Relaxed crystal structures

Cr3Co27Pt10 (P-6m2), relaxed in r2SCAN:
{"group": "P-6m2", "cell": {"a": 5.218, "c": 20.704}, "sites": [["Cr", "3j", 0.8387, 0.1613, 0], ["Co", "6n", 0.158, 0.842, 0.1049], ["Co", "6n", 0.8433, 0.1567, 0.2027], ["Co", "6n", 0.1561, 0.8439, 0.3023], ["Co", "6n", 0.8433, 0.1567, 0.401], ["Co", "3k", 0.1563, 0.8437, 0.5], ["Pt", "1c", "1/3", "2/3", 0], ["Pt", "2i", "2/3", "1/3", 0.1025], ["Pt", "2h", "1/3", "2/3", 0.2037], ["Pt", "2i", "2/3", "1/3", 0.3017], ["Pt", "2h", "1/3", "2/3", 0.4011], ["Pt", "1f", "2/3", "1/3", 0.5]]}
